Relaxed structures: Fm-3m Al(111) on P63/mmc Cd(0001)

13 cells of Al(111) on 12 of Cd(0001), with [13-4] along [1-100]; the film is strained by +1.8% and +1.8% in the plane and −1.3% along its normal. The learned potential PET-MAD placed the film on the substrate, for up to three pairs of terminations. DFT then relaxed up to 6 Å on each side of the interface, with the rest of the substrate held and the rest of the film rigid, and the same atoms of each slab alone.

The interface (Al78Cd60), relaxed in r2SCAN+rVV10:
138
Lattice="0 10.3261 0 -8.9427 -5.1631 0 0 0 38.4" pbc="T T F"
Cd -7.457 -4.303 6.742
Cd -5.966 -1.722 6.742
Cd -2.986 -1.722 6.742
Cd -7.457 0.86 6.742
Cd -4.476 0.86 6.742
Cd -1.495 0.86 6.742
Cd -5.966 3.441 6.742
Cd -2.986 3.441 6.742
Cd -0.005 3.441 6.742
Cd -4.476 6.023 6.742
Cd -1.495 6.023 6.742
Cd -0.005 8.604 6.742
Cd -5.965 -3.441 9.554
Cd -7.455 -0.859 9.554
Cd -4.474 -0.859 9.554
Cd -1.493 -0.859 9.554
Cd -5.965 1.722 9.554
Cd -2.984 1.722 9.554
Cd -0.003 1.722 9.554
Cd -7.455 4.304 9.554
Cd -4.474 4.304 9.554
Cd -1.493 4.304 9.554
Cd -2.984 6.885 9.554
Cd -0.003 6.885 9.554
Cd -7.452 -4.303 12.277
Cd -5.962 -1.721 12.277
Cd -2.981 -1.721 12.277
Cd -7.452 0.861 12.277
Cd -4.471 0.861 12.277
Cd -1.49 0.861 12.277
Cd -5.962 3.442 12.277
Cd -2.981 3.442 12.277
Cd 0 3.442 12.277
Cd -4.471 6.024 12.277
Cd -1.49 6.024 12.277
Cd 0 8.605 12.277
Cd -7.457 -0.868 14.944
Cd -5.971 1.74 14.938
Cd -5.967 -3.44 15.014
Cd -4.474 -0.852 14.991
Cd -1.512 -0.853 15.02
Cd -2.985 1.733 15.011
Cd -0.012 1.716 15.021
Cd -7.476 4.313 14.994
Cd -4.485 4.317 15.014
Cd -1.504 4.299 15
Cd -2.999 6.886 15.028
Cd -0.03 6.886 14.951
Cd -7.445 0.848 17.566
Cd -8.877 -1.753 17.705
Cd -5.884 -1.669 17.717
Cd -4.482 0.916 17.675
Cd -6.036 3.474 17.71
Cd -1.472 5.923 17.738
Cd -0.038 8.542 17.704
Cd -7.438 -4.285 17.776
Cd -1.487 0.855 17.81
Cd -3.013 3.431 17.767
Cd -4.464 6.032 17.838
Cd -2.95 8.587 17.767
Al -8.815 -3.838 20.395
Al -6.773 -1.864 20.439
Al -1.925 -0.665 20.388
Al -4.7 0.102 20.426
Al -2.617 2.101 20.396
Al -5.347 2.871 20.429
Al -8.093 3.701 20.424
Al -0.549 4.132 20.432
Al -3.276 4.89 20.391
Al -6.051 5.659 20.402
Al -1.217 6.92 20.417
Al -4.004 7.669 20.394
Al -7.428 0.928 20.454
Al -5.59 -3.067 22.695
Al -8.334 -2.275 22.714
Al -3.531 -1.063 22.699
Al -6.272 -0.284 22.716
Al -1.458 0.918 22.704
Al -4.198 1.715 22.707
Al -6.953 2.499 22.715
Al -2.132 3.708 22.699
Al -4.887 4.492 22.693
Al -7.651 5.27 22.707
Al -0.074 5.686 22.716
Al -2.836 6.489 22.689
Al -0.777 8.467 22.71
Al -7.198 -3.46 24.966
Al -5.134 -1.474 24.966
Al -7.886 -0.68 24.966
Al -3.071 0.512 24.966
Al -5.822 1.306 24.966
Al -8.574 2.1 24.966
Al -1.007 2.497 24.966
Al -3.758 3.292 24.966
Al -6.51 4.086 24.966
Al -1.695 5.277 24.966
Al -4.446 6.072 24.966
Al -2.383 8.058 24.966
Al -0.319 10.043 24.966
Al -8.803 -3.857 27.233
Al -6.739 -1.871 27.233
Al -1.924 -0.68 27.233
Al -4.676 0.114 27.233
Al -7.427 0.909 27.233
Al -2.612 2.1 27.233
Al -5.364 2.895 27.233
Al -8.115 3.689 27.233
Al -0.548 4.086 27.233
Al -3.3 4.88 27.233
Al -6.051 5.675 27.233
Al -1.236 6.866 27.233
Al -3.988 7.66 27.233
Al -5.592 -3.065 29.497
Al -8.344 -2.27 29.497
Al -3.528 -1.079 29.497
Al -6.28 -0.285 29.497
Al -1.464 0.907 29.497
Al -4.216 1.701 29.497
Al -6.968 2.496 29.497
Al -2.152 3.687 29.497
Al -4.904 4.481 29.497
Al -7.656 5.276 29.497
Al -0.089 5.673 29.497
Al -2.84 6.467 29.497
Al -0.777 8.453 29.497
Al -7.202 -3.461 31.79
Al -5.139 -1.476 31.79
Al -7.89 -0.681 31.79
Al -3.075 0.51 31.79
Al -5.827 1.304 31.79
Al -8.578 2.099 31.79
Al -1.011 2.496 31.79
Al -3.763 3.29 31.79
Al -6.515 4.085 31.79
Al -1.699 5.276 31.79
Al -4.451 6.07 31.79
Al -2.387 8.056 31.79
Al -0.324 10.042 31.79

The strained slab of Fm-3m Al(111) alone (Al78), relaxed in r2SCAN+rVV10:
78
Lattice="0 10.3261 0 -8.9427 -5.1631 0 0 0 25.6" pbc="T T F"
Al -8.803 -3.849 7.099
Al -6.739 -1.863 7.099
Al -1.924 -0.671 7.099
Al -4.676 0.123 7.099
Al -7.427 0.917 7.099
Al -2.612 2.109 7.099
Al -5.364 2.903 7.099
Al -8.115 3.697 7.099
Al -0.548 4.094 7.099
Al -3.3 4.889 7.099
Al -6.051 5.683 7.099
Al -1.236 6.875 7.099
Al -3.988 7.669 7.099
Al -5.585 -3.054 9.413
Al -8.336 -2.26 9.413
Al -3.521 -1.069 9.413
Al -6.273 -0.274 9.413
Al -1.457 0.917 9.413
Al -4.209 1.711 9.413
Al -6.961 2.506 9.413
Al -2.145 3.697 9.413
Al -4.897 4.492 9.413
Al -7.649 5.286 9.413
Al -0.082 5.683 9.413
Al -2.833 6.477 9.413
Al -0.769 8.463 9.413
Al -7.2 -3.448 11.666
Al -5.137 -1.462 11.666
Al -7.888 -0.668 11.666
Al -3.073 0.523 11.666
Al -5.825 1.318 11.666
Al -8.576 2.112 11.666
Al -1.009 2.509 11.666
Al -3.761 3.304 11.666
Al -6.513 4.098 11.666
Al -1.697 5.289 11.666
Al -4.449 6.084 11.666
Al -2.385 8.069 11.666
Al -0.322 10.055 11.666
Al -8.806 -3.845 13.933
Al -6.742 -1.859 13.933
Al -1.927 -0.668 13.933
Al -4.678 0.126 13.933
Al -7.43 0.921 13.933
Al -2.615 2.112 13.933
Al -5.366 2.906 13.933
Al -8.118 3.701 13.933
Al -0.551 4.098 13.933
Al -3.302 4.892 13.933
Al -6.054 5.686 13.933
Al -1.239 6.878 13.933
Al -3.99 7.672 13.933
Al -5.595 -3.053 16.197
Al -8.346 -2.258 16.197
Al -3.531 -1.067 16.197
Al -6.282 -0.273 16.197
Al -1.467 0.919 16.197
Al -4.219 1.713 16.197
Al -6.97 2.508 16.197
Al -2.155 3.699 16.197
Al -4.907 4.493 16.197
Al -7.658 5.288 16.197
Al -0.091 5.685 16.197
Al -2.843 6.479 16.197
Al -0.779 8.465 16.197
Al -7.205 -3.45 18.49
Al -5.141 -1.464 18.49
Al -7.893 -0.669 18.49
Al -3.078 0.522 18.49
Al -5.829 1.316 18.49
Al -8.581 2.111 18.49
Al -1.014 2.508 18.49
Al -3.766 3.302 18.49
Al -6.517 4.096 18.49
Al -1.702 5.288 18.49
Al -4.454 6.082 18.49
Al -2.39 8.068 18.49
Al -0.326 10.054 18.49
